Relaxed surfaces of NiTe3 (C2/m)

Miller indices refer to the conventional cell with roughly a = 12.4 Å, b = 3.9 Å, c = 14.3 Å, beta = 121.1°. A slab's termination, or an adsorbate's site, needn't be the most stable one. Unless it was free, the lattice is the bulk crystal's, which may come from another functional.

A (001) slab (6 Ni and 18 Te atoms), relaxed in r2SCAN+rVV10:
24
Lattice="6.5549 0 0 2.3401 7.4753 0 0 0 26.4109" pbc="T T F"
Te 2.597 7.397 7.455
Te 3.775 0.899 8.85
Te 5.012 4.569 8.826
Te 0.873 1.93 9.247
Te 1.908 5.416 9.232
Ni 4.995 2.536 10.378
Ni 6.151 6.292 10.353
Te 3.978 6.962 11.625
Te 2.844 3.214 11.673
Te 6.119 4.249 11.927
Te 4.952 0.495 11.952
Ni 2.791 1.178 13.205
Ni 3.961 4.916 13.205
Te 0.63 1.861 14.459
Te 1.804 5.583 14.484
Te 5.079 6.618 14.738
Te 3.944 2.87 14.786
Ni 2.927 7.296 16.032
Ni 1.771 3.54 16.058
Te 4.709 0.427 17.164
Te 6.015 4.415 17.179
Te 1.807 1.457 17.561
Te 2.91 5.262 17.585
Te 5.326 2.434 18.956

A (001) slab (3 Ni and 9 Te atoms), relaxed in r2SCAN+rVV10 with the first 5 atoms held:
12
Lattice="3.9165 0 0 -1.9583 6.2555 0 0 0 24.7835" pbc="T T F"
Ni 0 3.976 10.325
Te 0 1.729 11.63
Te 1.958 4.527 11.922
Ni 1.958 2.312 13.205
Te 1.958 0.097 14.489
Te -0.002 0.347 7.373
Te 1.958 3.378 8.775
Te 1.958 0.267 9.473
Te 0.001 2.925 14.894
Ni 0.001 0.557 16.046
Te 1.953 4.307 17.024
Te 1.962 1.107 17.603

A (100) slab (6 Ni and 18 Te atoms), relaxed in r2SCAN+rVV10 with the first 8 atoms held:
24
Lattice="3.9165 0 0 0 14.4865 0 0 0 22.6019" pbc="T T F"
Te 0 1.852 9.836
Te 1.958 13.051 10.024
Te 1.958 5.022 10.098
Te 0 9.757 10.225
Te 1.958 7.273 12.377
Te 0 12.008 12.504
Te 0 3.979 12.578
Te 1.958 0.692 12.765
Te 0 3.711 7.161
Te 1.958 0.546 7.291
Te 1.958 8.691 7.254
Te 0 11.795 7.491
Ni 1.958 2.82 8.538
Te 0 6.891 8.572
Ni 0 14.069 8.669
Ni 1.958 10.74 8.845
Ni 0 6.29 13.757
Ni 1.958 2.961 13.933
Te 1.958 10.139 14.03
Ni 0 14.21 14.064
Te 1.958 5.235 15.111
Te 0 1.997 15.311
Te 0 8.339 15.347
Te 1.958 13.319 15.441

A (10-1) slab (6 Ni and 18 Te atoms), relaxed in r2SCAN+rVV10:
24
Lattice="3.9165 0 0 0 13.0008 0 0 0 25.2669" pbc="T T F"
Te 1.958 5.688 7.07
Te 1.958 2.599 7.155
Ni 0 4.124 7.403
Te 1.958 10.827 9.014
Te 0 7.964 9.417
Ni 1.958 6.29 9.582
Te 0 4.684 9.822
Te 0 0.026 9.858
Te 1.958 2.023 10.744
Te 1.958 10.252 11.736
Ni 0 8.579 11.93
Te 1.958 6.881 12.046
Te 0 3.895 13.221
Ni 1.958 2.197 13.337
Te 0 0.524 13.531
Te 0 8.753 14.523
Te 1.958 6.093 15.445
Te 1.958 10.75 15.409
Ni 0 4.486 15.685
Te 1.958 2.813 15.85
Te 0 12.95 16.252
Ni 1.958 6.652 17.864
Te 0 8.177 18.112
Te 0 5.088 18.197

A (20-1) slab (6 Ni and 18 Te atoms), relaxed in r2SCAN+rVV10 with the first 9 atoms held:
24
Lattice="3.9165 0 0 1.9583 12.26 0 0 0 26.1024" pbc="T T F"
Ni 3.917 6.546 10.748
Te 3.917 11.094 11.189
Te 1.958 5.063 11.535
Ni 1.958 9.623 12.014
Te 3.917 8.114 12.773
Te 3.917 3.059 13.33
Te 1.958 0.833 13.848
Te 1.958 10.867 14.366
Te 1.958 5.812 14.923
Te 1.958 2.434 7.193
Te 3.917 0.293 7.59
Te 3.916 10.37 8.408
Te 3.917 4.972 8.747
Ni 1.959 3.458 9.556
Te 1.958 8.032 9.956
Te 3.917 1.992 10.481
Ni 3.917 4.381 15.736
Te 3.913 8.789 16.102
Te 1.959 2.999 16.613
Ni 1.955 7.364 16.949
Te 1.954 11.893 17.647
Te 3.914 5.923 17.814
Ni 3.913 10.369 18.048
Te 1.955 9.016 18.943
